Relaxed structures: Ge/Si0.6875Ge0.3125 on Si0.375Ge0.625(110)

Each layer is strained to the substrate's lattice, and an alloy is one quasirandom cell.

Bulk Si0.6875Ge0.3125, strained in its (110) plane (10 Ge and 22 Si atoms), relaxed in r2SCAN+rVV10:
32
Lattice="7.8743 0 0 0 11.136 0 0 0 7.7206" pbc="T T T"
Si 1.986 4.203 0.97
Si 5.888 4.181 0.994
Si 3.94 5.537 0.97
Ge 7.871 5.583 0.974
Si 5.92 9.75 0.969
Si 1.955 9.757 0.973
Si 0 11.12 0.97
Si 3.937 11.088 0.993
Si 3.958 1.365 2.894
Si 7.853 1.39 2.862
Si 5.906 2.745 2.867
Ge 1.968 2.766 2.891
Si 0.004 7.004 2.915
Ge 3.933 6.998 2.863
Si 1.943 8.371 2.888
Si 5.931 8.365 2.892
Si 1.932 4.198 4.82
Ge 5.943 4.178 4.796
Si 0.022 5.607 4.818
Ge 3.914 5.555 4.822
Si 1.986 9.736 4.817
Si 5.889 9.73 4.822
Si 3.941 11.091 4.796
Ge 7.87 11.125 4.821
Si 0.001 6.999 6.737
Ge 3.932 1.345 6.754
Si 0.003 1.368 6.787
Ge 1.941 2.789 6.76
Ge 5.931 2.765 6.785
Ge 3.938 6.992 6.789
Si 1.948 8.377 6.763
Si 5.928 8.37 6.759

A superlattice of the two layers (84 Ge and 44 Si atoms), relaxed in r2SCAN:
128
Lattice="7.8743 0 0 0 11.136 0 0 0 31.5322" pbc="T T T"
Ge 0.003 0.016 0.994
Ge 1.96 4.18 1.009
Ge 5.914 4.181 1.011
Ge 0.001 5.619 0.974
Ge 3.936 5.588 1.022
Ge 1.958 9.711 0.979
Ge 5.917 9.714 0.973
Ge 3.934 11.122 0.997
Ge 0 1.382 3.016
Ge 3.938 1.38 3.005
Ge 1.967 2.798 3.018
Ge 5.908 2.799 3.02
Ge 3.939 6.954 3.035
Ge 7.873 6.952 3.017
Ge 1.967 8.362 3.015
Ge 5.908 8.367 3.012
Ge 0.001 0.013 5.033
Ge 3.938 0.016 5.03
Ge 1.971 4.165 5.036
Ge 5.905 4.164 5.039
Ge 0 5.574 5.029
Ge 3.938 5.578 5.043
Ge 1.97 9.74 5.028
Ge 5.906 9.741 5.028
Ge 0.001 1.384 7.049
Ge 3.938 1.384 7.049
Ge 0.001 6.953 7.042
Ge 1.969 8.364 7.044
Ge 5.906 8.364 7.044
Ge 1.969 2.794 7.05
Ge 5.907 2.793 7.053
Ge 3.938 6.954 7.052
Ge 0.001 0.01 9.063
Ge 3.938 0.01 9.063
Ge 1.969 4.17 9.061
Ge 5.907 4.169 9.064
Ge 0 5.58 9.057
Ge 3.938 5.579 9.062
Ge 1.969 9.736 9.063
Ge 5.907 9.736 9.062
Ge 0.001 1.383 11.078
Ge 3.937 1.386 11.078
Ge 1.968 2.796 11.075
Ge 5.907 2.795 11.078
Ge 0 6.951 11.074
Ge 3.938 6.953 11.073
Ge 1.969 8.362 11.079
Ge 5.907 8.363 11.078
Ge 0.002 0.012 13.095
Ge 3.936 0.014 13.094
Ge 1.971 4.164 13.093
Ge 5.904 4.165 13.095
Ge 0.001 5.582 13.092
Ge 3.937 5.584 13.086
Ge 1.971 9.731 13.099
Ge 5.904 9.736 13.096
Ge -0.001 1.372 15.123
Ge 3.938 1.36 15.131
Ge 1.972 2.798 15.117
Ge 5.902 2.799 15.118
Ge 3.94 6.938 15.114
Ge 7.872 6.961 15.105
Ge 1.974 8.379 15.135
Ge 5.901 8.382 15.13
Si 3.941 5.526 17.045
Si 1.993 4.193 17.058
Si 5.881 4.169 17.079
Ge 7.87 5.542 17.095
Si 1.963 9.781 17.089
Si 5.911 9.771 17.091
Si 3.94 11.106 17.093
Si 7.872 11.112 17.072
Ge 3.932 7 18.934
Si 3.958 1.367 18.994
Si 7.853 1.389 18.952
Si 5.904 2.737 18.951
Ge 1.969 2.759 18.978
Si 0.005 7.005 19.003
Si 1.944 8.371 18.979
Si 5.93 8.362 18.986
Si 1.929 4.199 20.901
Ge 5.945 4.18 20.873
Si 0.023 5.611 20.906
Ge 3.912 5.555 20.897
Si 1.985 9.731 20.908
Si 5.889 9.724 20.913
Si 3.941 11.083 20.884
Ge 7.87 11.12 20.907
Ge 3.932 1.344 22.836
Ge 1.94 2.788 22.84
Si 0.001 6.998 22.825
Si 1.947 8.374 22.849
Si 5.928 8.367 22.846
Si 0.003 1.366 22.87
Ge 5.932 2.765 22.863
Ge 3.937 6.991 22.87
Si 1.986 4.2 24.773
Si 5.887 4.179 24.794
Si 3.939 5.534 24.772
Ge 7.871 5.58 24.779
Si 5.92 9.749 24.77
Si 1.955 9.756 24.774
Si 0 11.118 24.771
Si 3.937 11.086 24.792
Si 3.959 1.361 26.691
Si 7.852 1.388 26.661
Si 5.905 2.741 26.663
Ge 1.968 2.761 26.692
Si 0.004 7.006 26.716
Ge 3.933 6.998 26.665
Si 1.943 8.371 26.684
Si 5.931 8.364 26.689
Si 1.929 4.201 28.615
Ge 5.945 4.18 28.587
Ge 3.913 5.548 28.625
Si 0.022 5.602 28.612
Si 1.983 9.739 28.607
Si 5.89 9.729 28.614
Si 3.941 11.084 28.589
Ge 7.869 11.12 28.615
Ge 3.931 1.367 30.522
Ge 1.936 2.782 30.541
Si 0.003 6.993 30.526
Si 1.943 8.36 30.527
Si 5.932 8.35 30.528
Si 0.004 1.378 30.566
Ge 5.935 2.757 30.565
Ge 3.935 7.009 30.574
